Relaxed surfaces of SrLa3Mn4Sn4 (P4/nmm)

Miller indices refer to the conventional cell with roughly a = 4.5 Å, c = 62.7 Å. A slab's termination, or an adsorbate's site, needn't be the most stable one. Unless it was free, the lattice is the bulk crystal's, which may come from another functional.

A (001) slab (12 La, 16 Mn, 16 Sn and 4 Sr atoms), relaxed in r2SCAN with the first 38 atoms held:
48
Lattice="4.5349 0 0 0 4.5349 0 0 0 75.6086" pbc="T T F"
Sr 1.134 1.134 13.017
Sr 3.401 3.401 15.726
Sn 1.134 1.134 16.662
Mn 3.401 1.134 18.336
Mn 1.134 3.401 18.336
Sn 3.401 3.401 20.029
La 1.134 1.134 21.011
La 3.401 3.401 23.452
Sn 1.134 1.134 24.443
Mn 3.401 1.134 26.137
Mn 1.134 3.401 26.137
Sn 3.401 3.401 27.832
La 1.134 1.134 28.821
La 3.401 3.401 31.265
Sn 1.134 1.134 32.254
Mn 3.401 1.134 33.948
Mn 1.134 3.401 33.948
Sn 3.401 3.401 35.642
La 1.134 1.134 36.63
La 3.401 3.401 39.074
Sn 1.134 1.134 40.063
Mn 3.401 1.134 41.757
Mn 1.134 3.401 41.757
Sn 3.401 3.401 43.451
La 1.134 1.134 44.44
La 3.401 3.401 46.884
Sn 1.134 1.134 47.873
Mn 3.401 1.134 49.567
Mn 1.134 3.401 49.567
Sn 3.401 3.401 51.261
La 1.134 1.134 52.25
La 3.401 3.401 54.694
Sn 1.134 1.134 55.682
Mn 3.401 1.134 57.377
Mn 1.134 3.401 57.377
Sn 3.401 3.401 59.071
La 1.134 1.134 60.062
La 3.401 3.401 62.504
Sr 3.401 3.401 7.859
Sn 1.134 1.134 8.757
Mn 3.401 1.134 10.428
Mn 1.134 3.401 10.428
Sn 3.401 3.401 12.099
Sn 1.134 1.134 63.483
Mn 3.401 1.134 65.172
Mn 1.134 3.401 65.172
Sn 3.401 3.401 66.843
Sr 1.134 1.134 67.756
